Relaxed structures from a DFT study of W at the Σ11 (113)[1-10] symmetric tilt grain boundary in fcc Cu

They can include metastable forms and reference structures, such as a clean host or a free molecule. Learned potentials proposed many of the starting structures, and made any amorphous part.

A periodic cell (Cu107W), relaxed in r2SCAN:
108
Lattice="10.727 0 0 0 10.727 0 0 0 10.727" pbc="T T T"
Cu 3.569 0 0.001
W 7.151 0 0
Cu 1.788 1.79 0
Cu 5.332 1.816 0
Cu 8.967 1.816 0
Cu 0.011 3.588 -0.001
Cu 3.562 3.588 0.001
Cu 7.15 3.58 0.001
Cu 1.787 5.363 0
Cu 5.362 5.363 0.001
Cu 3.564 7.139 0.001
Cu 7.151 7.147 -0.001
Cu 1.787 8.937 0
Cu 5.334 8.91 0
Cu 8.969 8.911 0
Cu 1.786 -0.001 1.791
Cu 5.334 -0.001 1.815
Cu 8.967 0 1.815
Cu 0.009 1.795 1.794
Cu 3.565 1.792 1.795
Cu 7.148 1.815 1.816
Cu 1.788 3.58 1.791
Cu 5.356 3.584 1.795
Cu 8.943 3.585 1.793
Cu 0.002 5.364 1.791
Cu 3.571 5.364 1.791
Cu 7.15 5.363 1.789
Cu 1.786 7.149 1.79
Cu 5.358 7.142 1.796
Cu 8.944 7.14 1.794
Cu 0.008 8.933 1.795
Cu 3.566 8.932 1.794
Cu 7.151 8.911 1.816
Cu 0.012 0 3.588
Cu 3.562 -0.001 3.589
Cu 7.15 -0.001 3.58
Cu 1.786 1.792 3.579
Cu 5.356 1.793 3.586
Cu 8.943 1.794 3.584
Cu 0.001 3.58 3.578
Cu 3.572 3.579 3.578
Cu 7.151 3.588 3.588
Cu 1.786 5.364 3.578
Cu 5.361 5.362 3.579
Cu 8.942 5.364 3.58
Cu 0.002 7.148 3.579
Cu 3.573 7.147 3.58
Cu 7.149 7.139 3.588
Cu 1.788 8.934 3.581
Cu 5.357 8.933 3.586
Cu 8.943 8.933 3.584
Cu 1.787 0 5.364
Cu 5.36 0 5.365
Cu 8.941 -0.001 5.362
Cu 0.001 1.791 5.362
Cu 3.571 1.792 5.364
Cu 7.151 1.79 5.363
Cu 1.786 3.58 5.363
Cu 5.361 3.577 5.364
Cu 8.942 3.58 5.364
Cu 0.002 5.365 5.363
Cu 3.573 5.362 5.364
Cu 7.151 5.363 5.364
Cu 1.788 7.147 5.364
Cu 5.36 7.146 5.363
Cu 8.941 7.149 5.364
Cu 0.003 8.934 5.364
Cu 3.574 8.935 5.365
Cu 7.151 8.937 5.364
Cu 0.013 0.001 7.139
Cu 3.563 0 7.139
Cu 7.152 0 7.147
Cu 1.786 1.793 7.146
Cu 5.358 1.793 7.143
Cu 8.944 1.793 7.141
Cu 0.001 3.579 7.148
Cu 3.573 3.579 7.149
Cu 7.152 3.587 7.139
Cu 1.788 5.362 7.149
Cu 5.36 5.363 7.147
Cu 8.941 5.364 7.148
Cu 0.003 7.147 7.149
Cu 3.574 7.147 7.149
Cu 7.151 7.138 7.14
Cu 1.788 8.935 7.148
Cu 5.358 8.932 7.143
Cu 8.945 8.933 7.141
Cu 1.788 0 8.936
Cu 5.334 -0.001 8.912
Cu 8.967 0.001 8.912
Cu 0.009 1.795 8.933
Cu 3.567 1.794 8.932
Cu 7.15 1.816 8.911
Cu 1.788 3.578 8.937
Cu 5.358 3.587 8.933
Cu 8.944 3.584 8.932
Cu 0.004 5.362 8.936
Cu 3.573 5.363 8.936
Cu 7.152 5.364 8.938
Cu 1.787 7.146 8.936
Cu 5.359 7.141 8.934
Cu 8.945 7.143 8.932
Cu 0.009 8.934 8.932
Cu 3.566 8.932 8.933
Cu 7.153 8.911 8.911
Cu 0.005 0 10.726
Cu 8.939 5.363 10.726
Cu 0.012 7.139 10.726

A periodic cell (Cu108W), relaxed in r2SCAN:
109
Lattice="10.727 0 0 0 10.727 0 0 0 10.727" pbc="T T T"
Cu 3.549 0.027 0.001
Cu 5.372 1.778 0.011
Cu 7.124 3.597 0.001
Cu 8.963 5.336 0
Cu 10.715 7.161 0.012
Cu 1.81 8.914 0.002
Cu 8.916 8.957 0.039
Cu 7.166 10.714 0.04
Cu 9.33 0.403 1.393
Cu 6.732 8.537 1.368
Cu 3.546 1.789 1.763
Cu 7.166 1.751 1.808
Cu 0.166 1.951 1.815
Cu 1.826 3.614 1.78
Cu 5.36 3.599 1.764
Cu 8.937 3.563 1.791
Cu -0.001 5.336 1.76
Cu 3.532 5.318 1.78
Cu 7.152 5.369 1.792
Cu 5.196 6.974 1.815
Cu 1.815 7.15 1.761
Cu 8.916 7.19 1.804
Cu 3.589 8.939 1.79
Cu 10.684 8.953 1.808
Cu 1.776 10.723 1.792
Cu 5.401 10.714 1.809
W 8.044 9.801 2.705
Cu 0.18 6.968 3.546
Cu 8.922 1.747 3.564
Cu 1.809 1.788 3.603
Cu 5.187 1.958 3.553
Cu 3.531 3.616 3.589
Cu 7.151 3.561 3.578
Cu 10.726 3.601 3.603
Cu 1.834 5.316 3.587
Cu 5.361 5.336 3.605
Cu 8.937 5.376 3.577
Cu 3.551 7.149 3.603
Cu 7.167 7.192 3.558
Cu 1.775 8.937 3.577
Cu 5.402 8.959 3.56
Cu 3.582 10.725 3.577
Cu 10.686 10.704 3.562
Cu 6.746 0.418 3.982
Cu 9.367 8.513 4
Cu 7.171 8.955 5.326
Cu 8.922 10.706 5.328
Cu 1.812 0.027 5.368
Cu 3.553 1.813 5.394
Cu 10.714 1.778 5.356
Cu 1.783 3.572 5.383
Cu 5.336 3.593 5.393
Cu 8.964 3.603 5.367
Cu 0.024 5.342 5.393
Cu 7.121 5.336 5.367
Cu 3.578 5.364 5.382
Cu 1.807 7.123 5.392
Cu 5.373 7.162 5.356
Cu 3.549 8.913 5.367
Cu 7.179 1.959 5.542
Cu 8.905 6.973 5.546
Cu 0.178 8.968 5.547
Cu 5.193 10.701 5.532
Cu 8.936 8.937 7.144
Cu 7.151 10.725 7.143
Cu 0 0.027 7.182
Cu 3.532 0.01 7.196
Cu 1.783 1.803 7.152
Cu 5.336 1.813 7.174
Cu 8.964 1.788 7.179
Cu 0.015 3.572 7.152
Cu 3.564 3.584 7.163
Cu 7.14 3.617 7.198
Cu 8.947 5.316 7.202
Cu 1.796 5.355 7.164
Cu 5.346 5.365 7.152
Cu 0.024 7.123 7.176
Cu 3.578 7.134 7.151
Cu 7.121 7.149 7.182
Cu 1.831 8.927 7.201
Cu 5.362 8.914 7.179
Cu 1.825 0.009 8.903
Cu 5.362 0.027 8.914
Cu 0.025 1.813 8.922
Cu 3.575 1.803 8.944
Cu 7.125 1.788 8.915
Cu 1.795 3.585 8.932
Cu 5.344 3.572 8.944
Cu 8.948 3.614 8.902
Cu 7.138 5.317 8.9
Cu 0.014 5.364 8.945
Cu 3.565 5.354 8.932
Cu 1.784 7.134 8.945
Cu 5.335 7.125 8.923
Cu 8.962 7.149 8.918
Cu 3.53 8.93 8.898
Cu 10.724 8.914 8.918
Cu 7.149 8.938 8.955
Cu 8.935 10.725 8.95
Cu 5.185 8.969 10.55
Cu 8.913 1.952 10.56
Cu 7.172 6.974 10.56
Cu 0.159 10.704 10.564
Cu 1.805 1.813 10.703
Cu 0.024 3.592 10.704
Cu 3.576 3.571 10.713
Cu 5.334 5.339 10.703
Cu 1.785 5.364 10.713
Cu 3.556 7.125 10.703

A periodic cell (Cu175W), relaxed in r2SCAN with the first 24 atoms held:
176
Lattice="5.0567 -8.3857 0 5.0567 8.3857 0 0 0 24.0057" pbc="T T T"
Cu 5.689 -6.271 0
Cu 1.896 -2.078 0
Cu 4.424 -2.078 0
Cu 6.953 -2.078 0
Cu 3.16 2.115 0
Cu 5.689 2.115 0
Cu 8.217 2.115 0
Cu 4.424 6.308 0
Cu 3.16 -3.997 1.195
Cu 5.689 -3.997 1.195
Cu 1.896 0.196 1.195
Cu 4.425 0.196 1.195
Cu 6.953 0.196 1.195
Cu 9.481 0.196 1.195
Cu 3.16 4.389 1.195
Cu 5.689 4.389 1.195
Cu 3.16 -3.997 22.811
Cu 5.689 -3.997 22.811
Cu 1.896 0.196 22.811
Cu 4.425 0.196 22.811
Cu 6.953 0.196 22.811
Cu 9.481 0.196 22.811
Cu 3.16 4.389 22.811
Cu 5.689 4.389 22.811
Cu 4.426 -5.914 2.2
Cu 3.164 -1.72 2.199
Cu 5.691 -1.721 2.201
Cu 8.218 -1.721 2.2
Cu 1.9 2.473 2.199
Cu 4.427 2.472 2.202
Cu 6.956 2.471 2.202
Cu 5.691 6.663 2.198
Cu 4.43 -3.622 3.325
Cu 6.956 -3.622 3.325
Cu 0.637 0.572 3.32
Cu 3.165 0.571 3.325
Cu 5.694 0.569 3.316
Cu 8.221 0.57 3.326
Cu 4.427 4.763 3.322
Cu 6.958 4.763 3.322
Cu 5.697 -5.533 4.368
Cu 1.904 -1.341 4.364
Cu 4.434 -1.34 4.369
Cu 6.959 -1.341 4.37
Cu 3.167 2.853 4.369
Cu 5.697 2.855 4.366
Cu 8.227 2.853 4.369
Cu 4.432 7.045 4.364
Cu 3.172 -3.238 5.466
Cu 5.699 -3.243 5.471
Cu 1.906 0.951 5.464
Cu 4.441 0.954 5.456
Cu 6.958 0.954 5.458
Cu 9.492 0.951 5.465
Cu 3.169 5.147 5.467
Cu 5.699 5.146 5.463
Cu 4.436 -5.145 6.526
Cu 6.968 -5.144 6.526
Cu 0.646 -0.957 6.516
Cu 3.177 -0.954 6.519
Cu 5.703 -0.955 6.524
Cu 8.228 -0.953 6.521
Cu 4.44 3.24 6.52
Cu 6.965 3.24 6.52
Cu 5.705 -7.042 7.608
Cu 1.914 -2.855 7.616
Cu 4.442 -2.852 7.627
Cu 6.968 -2.852 7.628
Cu 3.186 1.336 7.603
Cu 5.704 1.333 7.618
Cu 8.223 1.338 7.607
Cu 4.439 5.531 7.617
Cu 3.173 -4.761 8.666
Cu 5.707 -4.762 8.673
Cu 1.914 -0.574 8.652
Cu 4.442 -0.569 8.672
Cu 6.972 -0.569 8.674
Cu 9.502 -0.572 8.655
Cu 3.184 3.623 8.666
Cu 5.707 3.611 8.661
Cu 4.432 -6.675 9.765
Cu 3.174 -2.461 9.791
Cu 5.709 -2.467 9.797
Cu 8.245 -2.46 9.791
Cu 1.928 1.708 9.76
Cu 4.45 1.719 9.79
Cu 6.967 1.72 9.792
Cu 5.71 5.889 9.773
Cu 4.437 -4.384 10.803
Cu 6.984 -4.384 10.8
Cu 0.653 -0.254 10.785
Cu 3.174 -0.188 10.808
Cu 5.707 -0.198 10.808
Cu 8.242 -0.187 10.81
Cu 4.456 3.999 10.802
Cu 6.965 4.002 10.803
W 5.718 -6.379 12.003
Cu 1.923 -2.13 12.004
Cu 4.446 -2.106 12.004
Cu 6.985 -2.107 12.003
Cu 3.222 2.105 12
Cu 5.718 2.073 12.004
Cu 8.214 2.108 12.007
Cu 4.452 6.256 12.002
Cu 4.443 -4.383 13.206
Cu 6.99 -4.387 13.204
Cu 0.661 -0.255 13.219
Cu 3.184 -0.189 13.197
Cu 5.719 -0.198 13.198
Cu 8.253 -0.187 13.198
Cu 4.462 4 13.204
Cu 6.972 4.002 13.205
Cu 4.44 -6.676 14.243
Cu 3.178 -2.461 14.216
Cu 5.715 -2.467 14.209
Cu 8.249 -2.461 14.214
Cu 1.934 1.707 14.244
Cu 4.456 1.719 14.215
Cu 6.973 1.721 14.216
Cu 5.713 5.889 14.234
Cu 3.179 -4.762 15.341
Cu 5.713 -4.761 15.334
Cu 4.449 -0.57 15.333
Cu 6.978 -0.568 15.334
Cu 3.189 3.623 15.341
Cu 5.712 3.611 15.346
Cu 1.919 -0.573 15.352
Cu 9.507 -0.573 15.352
Cu 5.709 -7.041 16.398
Cu 1.918 -2.855 16.389
Cu 4.447 -2.853 16.379
Cu 6.972 -2.852 16.379
Cu 3.19 1.337 16.401
Cu 5.709 1.333 16.387
Cu 8.229 1.337 16.401
Cu 4.443 5.531 16.389
Cu 4.44 -5.145 17.481
Cu 6.971 -5.144 17.482
Cu 0.65 -0.957 17.49
Cu 3.181 -0.954 17.486
Cu 5.706 -0.956 17.483
Cu 8.232 -0.954 17.486
Cu 4.443 3.24 17.487
Cu 6.969 3.238 17.486
Cu 3.175 -3.238 18.539
Cu 5.702 -3.242 18.536
Cu 1.909 0.951 18.541
Cu 4.444 0.954 18.549
Cu 6.961 0.954 18.549
Cu 9.495 0.951 18.541
Cu 3.173 5.148 18.539
Cu 5.703 5.145 18.542
Cu 5.698 -5.533 19.638
Cu 1.906 -1.341 19.642
Cu 4.436 -1.34 19.636
Cu 6.962 -1.341 19.637
Cu 3.169 2.852 19.637
Cu 5.699 2.855 19.64
Cu 8.229 2.853 19.637
Cu 4.435 7.044 19.642
Cu 4.43 -3.622 20.682
Cu 6.959 -3.622 20.681
Cu 0.637 0.571 20.685
Cu 3.166 0.569 20.681
Cu 5.694 0.57 20.691
Cu 8.223 0.569 20.68
Cu 4.429 4.763 20.683
Cu 6.961 4.763 20.684
Cu 4.427 -5.914 21.806
Cu 3.164 -1.72 21.806
Cu 5.691 -1.72 21.804
Cu 8.219 -1.721 21.806
Cu 1.899 2.472 21.806
Cu 4.427 2.472 21.804
Cu 6.956 2.471 21.804
Cu 5.692 6.664 21.807

A periodic cell (Cu175W), relaxed in r2SCAN with the first 24 atoms held:
176
Lattice="5.0567 -8.3857 0 5.0567 8.3857 0 0 0 24.0057" pbc="T T T"
Cu 5.689 -6.271 0
Cu 1.896 -2.078 0
Cu 4.424 -2.078 0
Cu 6.953 -2.078 0
Cu 3.16 2.115 0
Cu 5.689 2.115 0
Cu 8.217 2.115 0
Cu 4.424 6.308 0
Cu 3.16 -3.997 1.195
Cu 5.689 -3.997 1.195
Cu 1.896 0.196 1.195
Cu 4.425 0.196 1.195
Cu 6.953 0.196 1.195
Cu 9.481 0.196 1.195
Cu 3.16 4.389 1.195
Cu 5.689 4.389 1.195
Cu 3.16 -3.997 22.811
Cu 5.689 -3.997 22.811
Cu 1.896 0.196 22.811
Cu 4.425 0.196 22.811
Cu 6.953 0.196 22.811
Cu 9.481 0.196 22.811
Cu 3.16 4.389 22.811
Cu 5.689 4.389 22.811
Cu 4.429 -5.912 2.2
Cu 3.162 -1.72 2.197
Cu 5.692 -1.72 2.201
Cu 8.219 -1.721 2.202
Cu 1.899 2.473 2.201
Cu 4.426 2.473 2.199
Cu 6.955 2.477 2.2
Cu 5.691 6.665 2.197
Cu 4.43 -3.617 3.324
Cu 6.958 -3.622 3.327
Cu 0.638 0.572 3.322
Cu 3.165 0.572 3.322
Cu 5.699 0.575 3.314
Cu 8.218 0.575 3.315
Cu 4.428 4.769 3.324
Cu 6.957 4.766 3.322
Cu 5.695 -5.527 4.37
Cu 1.904 -1.337 4.362
Cu 4.435 -1.335 4.366
Cu 6.962 -1.336 4.368
Cu 3.17 2.859 4.37
Cu 5.697 2.858 4.365
Cu 8.225 2.858 4.365
Cu 4.432 7.051 4.367
Cu 4.445 0.956 5.449
Cu 3.171 -3.232 5.461
Cu 5.701 -3.231 5.47
Cu 1.908 0.966 5.455
Cu 6.964 0.955 5.46
Cu 9.484 0.957 5.452
Cu 3.17 5.154 5.472
Cu 5.699 5.153 5.463
Cu 4.432 -5.135 6.518
Cu 6.965 -5.135 6.525
Cu 0.653 -0.944 6.515
Cu 3.171 -0.946 6.513
Cu 5.702 -0.944 6.525
Cu 8.234 -0.943 6.527
Cu 4.444 3.249 6.519
Cu 6.966 3.24 6.513
Cu 5.686 -7.044 7.597
Cu 1.912 -2.866 7.615
Cu 4.43 -2.834 7.616
Cu 6.969 -2.833 7.627
Cu 3.192 1.34 7.593
Cu 5.711 1.346 7.615
Cu 8.225 1.347 7.617
Cu 4.452 5.554 7.617
Cu 3.172 -4.762 8.669
Cu 5.69 -4.733 8.663
Cu 1.915 -0.599 8.666
Cu 4.444 -0.569 8.672
Cu 6.97 -0.561 8.676
Cu 9.497 -0.568 8.676
Cu 5.713 3.622 8.669
Cu 3.195 3.654 8.662
Cu 4.413 -6.673 9.803
Cu 3.181 -2.492 9.801
Cu 5.701 -2.462 9.801
Cu 8.243 -2.462 9.803
W 1.918 1.725 9.81
Cu 4.479 1.708 9.798
Cu 6.974 1.714 9.8
Cu 5.708 5.893 9.801
Cu 4.443 -4.403 10.816
Cu 6.972 -4.34 10.839
Cu 0.631 -0.238 10.834
Cu 3.202 -0.241 10.832
Cu 5.719 -0.21 10.821
Cu 8.227 -0.206 10.822
Cu 4.447 3.981 10.814
Cu 6.975 3.976 10.814
Cu 5.708 -6.32 12.041
Cu 1.924 -2.142 12.012
Cu 4.463 -2.148 12.021
Cu 6.981 -2.097 12.024
Cu 3.2 2.06 12.04
Cu 5.726 2.061 12.019
Cu 8.24 2.063 12.021
Cu 4.442 6.236 12.021
Cu 4.449 -4.408 13.216
Cu 6.984 -4.392 13.213
Cu 0.661 -0.214 13.218
Cu 3.189 -0.215 13.218
Cu 5.716 -0.205 13.216
Cu 8.249 -0.206 13.217
Cu 4.459 3.976 13.216
Cu 6.981 3.981 13.206
Cu 4.446 -6.677 14.239
Cu 3.185 -2.485 14.217
Cu 5.716 -2.486 14.221
Cu 8.244 -2.486 14.221
Cu 1.923 1.711 14.225
Cu 4.458 1.709 14.238
Cu 6.981 1.707 14.223
Cu 5.717 5.901 14.217
Cu 3.181 -4.771 15.345
Cu 5.712 -4.773 15.341
Cu 1.921 -0.582 15.348
Cu 4.448 -0.583 15.343
Cu 6.976 -0.583 15.345
Cu 9.505 -0.583 15.344
Cu 3.186 3.614 15.342
Cu 5.717 3.616 15.345
Cu 5.708 -7.057 16.388
Cu 1.917 -2.86 16.39
Cu 4.445 -2.862 16.386
Cu 6.973 -2.862 16.391
Cu 3.182 1.33 16.387
Cu 5.714 1.332 16.396
Cu 8.233 1.331 16.396
Cu 4.445 5.524 16.388
Cu 4.442 -5.155 17.485
Cu 6.97 -5.154 17.484
Cu 0.648 -0.962 17.49
Cu 3.178 -0.961 17.49
Cu 5.704 -0.96 17.486
Cu 8.235 -0.96 17.487
Cu 4.442 3.232 17.485
Cu 6.971 3.234 17.49
Cu 3.175 -3.245 18.542
Cu 5.701 -3.245 18.54
Cu 1.909 0.949 18.541
Cu 4.437 0.948 18.54
Cu 9.495 0.947 18.54
Cu 3.174 5.14 18.541
Cu 5.701 5.141 18.542
Cu 6.966 0.947 18.551
Cu 5.699 -5.536 19.639
Cu 1.906 -1.343 19.641
Cu 4.435 -1.345 19.641
Cu 6.962 -1.344 19.638
Cu 3.17 2.85 19.64
Cu 5.697 2.849 19.639
Cu 8.228 2.848 19.639
Cu 4.433 7.04 19.641
Cu 4.431 -3.626 20.684
Cu 6.959 -3.625 20.683
Cu 0.637 0.568 20.682
Cu 3.166 0.568 20.683
Cu 5.692 0.568 20.686
Cu 8.225 0.568 20.686
Cu 4.43 4.76 20.684
Cu 6.959 4.761 20.682
Cu 4.427 -5.914 21.807
Cu 3.164 -1.722 21.807
Cu 5.692 -1.723 21.807
Cu 8.219 -1.723 21.806
Cu 1.899 2.469 21.806
Cu 4.427 2.472 21.807
Cu 6.955 2.47 21.805
Cu 5.691 6.663 21.806

A periodic cell (Cu175W), relaxed in r2SCAN with the first 24 atoms held:
176
Lattice="5.0567 -8.3857 0 5.0567 8.3857 0 0 0 24.0057" pbc="T T T"
Cu 5.689 -6.271 0
Cu 1.896 -2.078 0
Cu 4.424 -2.078 0
Cu 6.953 -2.078 0
Cu 3.16 2.115 0
Cu 5.689 2.115 0
Cu 8.217 2.115 0
Cu 4.424 6.308 0
Cu 3.16 -3.997 1.195
Cu 5.689 -3.997 1.195
Cu 1.896 0.196 1.195
Cu 4.425 0.196 1.195
Cu 6.953 0.196 1.195
Cu 9.481 0.196 1.195
Cu 3.16 4.389 1.195
Cu 5.689 4.389 1.195
Cu 3.16 -3.997 22.811
Cu 5.689 -3.997 22.811
Cu 1.896 0.196 22.811
Cu 4.425 0.196 22.811
Cu 6.953 0.196 22.811
Cu 9.481 0.196 22.811
Cu 3.16 4.389 22.811
Cu 5.689 4.389 22.811
Cu 4.425 -5.913 2.192
Cu 3.163 -1.721 2.199
Cu 5.693 -1.718 2.201
Cu 8.22 -1.722 2.204
Cu 1.901 2.472 2.2
Cu 4.428 2.472 2.2
Cu 6.961 2.473 2.191
Cu 5.691 6.668 2.201
Cu 4.43 -3.619 3.321
Cu 6.957 -3.617 3.325
Cu 0.637 0.573 3.324
Cu 3.167 0.57 3.319
Cu 5.697 0.573 3.322
Cu 8.224 0.572 3.324
Cu 4.433 4.768 3.325
Cu 6.958 4.766 3.322
Cu 5.69 -5.531 4.354
Cu 1.906 -1.336 4.367
Cu 4.435 -1.336 4.364
Cu 6.965 -1.334 4.374
Cu 3.171 2.863 4.358
Cu 5.708 2.853 4.351
Cu 8.227 2.852 4.363
Cu 4.433 7.051 4.376
Cu 3.173 -3.243 5.456
Cu 5.695 -3.231 5.462
Cu 1.915 0.959 5.457
Cu 4.435 0.956 5.455
Cu 6.965 0.961 5.469
Cu 9.497 0.962 5.471
Cu 3.172 5.152 5.469
Cu 5.707 5.153 5.463
Cu 4.432 -5.141 6.521
Cu 6.949 -5.149 6.501
Cu 3.177 -0.971 6.519
Cu 0.659 -0.932 6.522
Cu 5.695 -0.934 6.521
Cu 8.233 -0.935 6.529
Cu 4.456 3.234 6.499
Cu 6.975 3.243 6.52
Cu 5.706 -7.045 7.633
Cu 1.922 -2.854 7.621
Cu 4.436 -2.852 7.622
Cu 6.955 -2.823 7.612
Cu 3.179 1.298 7.612
Cu 5.707 1.34 7.629
Cu 8.234 1.346 7.632
Cu 4.461 5.563 7.612
Cu 3.182 -4.77 8.676
Cu 5.678 -4.765 8.683
Cu 1.914 -0.589 8.681
Cu 4.45 -0.589 8.681
Cu 6.973 -0.564 8.683
Cu 9.502 -0.564 8.683
W 3.183 3.615 8.699
Cu 5.743 3.615 8.677
Cu 4.442 -6.676 9.814
Cu 3.187 -2.491 9.801
Cu 5.712 -2.485 9.806
Cu 8.242 -2.454 9.83
Cu 1.902 1.681 9.827
Cu 4.467 1.682 9.825
Cu 6.984 1.707 9.813
Cu 5.718 5.899 9.803
Cu 4.436 -4.406 10.824
Cu 0.642 -0.23 10.825
Cu 3.184 -0.227 10.818
Cu 5.726 -0.229 10.826
Cu 8.241 -0.188 10.833
Cu 6.998 3.977 10.822
Cu 6.94 -4.393 10.863
Cu 4.494 3.989 10.859
Cu 5.716 -6.329 12.023
Cu 1.925 -2.134 12.01
Cu 4.456 -2.133 12.012
Cu 6.989 -2.129 12.032
Cu 3.194 2.065 12.022
Cu 5.727 2.055 12.024
Cu 8.25 2.07 12.03
Cu 4.448 6.255 12.03
Cu 4.465 -4.399 13.212
Cu 6.989 -4.405 13.243
Cu 0.667 -0.209 13.209
Cu 3.191 -0.21 13.207
Cu 5.715 -0.209 13.211
Cu 8.248 -0.212 13.219
Cu 4.452 3.981 13.241
Cu 6.976 3.986 13.21
Cu 4.454 -6.679 14.221
Cu 3.189 -2.483 14.216
Cu 5.718 -2.482 14.219
Cu 8.246 -2.483 14.237
Cu 1.926 1.705 14.223
Cu 4.453 1.705 14.224
Cu 6.982 1.707 14.222
Cu 5.716 5.905 14.218
Cu 3.186 -4.772 15.336
Cu 1.922 -0.582 15.342
Cu 4.45 -0.583 15.342
Cu 6.975 -0.579 15.346
Cu 9.509 -0.579 15.346
Cu 5.71 -4.777 15.353
Cu 3.187 3.607 15.356
Cu 5.72 3.609 15.353
Cu 5.71 -7.056 16.391
Cu 1.917 -2.862 16.384
Cu 4.447 -2.863 16.384
Cu 6.971 -2.864 16.392
Cu 3.182 1.327 16.389
Cu 5.71 1.33 16.392
Cu 8.239 1.333 16.388
Cu 4.45 5.522 16.393
Cu 4.439 -5.155 17.489
Cu 6.972 -5.156 17.489
Cu 0.651 -0.962 17.488
Cu 3.179 -0.962 17.484
Cu 5.706 -0.962 17.488
Cu 8.235 -0.961 17.484
Cu 4.443 3.231 17.491
Cu 6.975 3.232 17.491
Cu 3.174 -3.244 18.535
Cu 5.701 -3.246 18.543
Cu 1.911 0.947 18.542
Cu 4.438 0.947 18.542
Cu 6.967 0.946 18.542
Cu 9.495 0.946 18.542
Cu 3.174 5.141 18.542
Cu 5.705 5.14 18.545
Cu 5.699 -5.538 19.637
Cu 1.908 -1.344 19.64
Cu 4.434 -1.345 19.64
Cu 6.963 -1.345 19.64
Cu 3.171 2.848 19.641
Cu 5.7 2.848 19.639
Cu 8.228 2.848 19.646
Cu 4.435 7.041 19.64
Cu 4.428 -3.625 20.683
Cu 6.959 -3.626 20.683
Cu 0.639 0.566 20.683
Cu 3.166 0.568 20.684
Cu 5.694 0.567 20.683
Cu 8.223 0.567 20.685
Cu 4.431 4.76 20.684
Cu 6.962 4.76 20.683
Cu 4.43 -5.915 21.806
Cu 3.164 -1.721 21.807
Cu 5.692 -1.723 21.805
Cu 8.22 -1.723 21.806
Cu 1.898 2.471 21.805
Cu 4.428 2.472 21.807
Cu 6.953 2.471 21.806
Cu 5.692 6.663 21.806
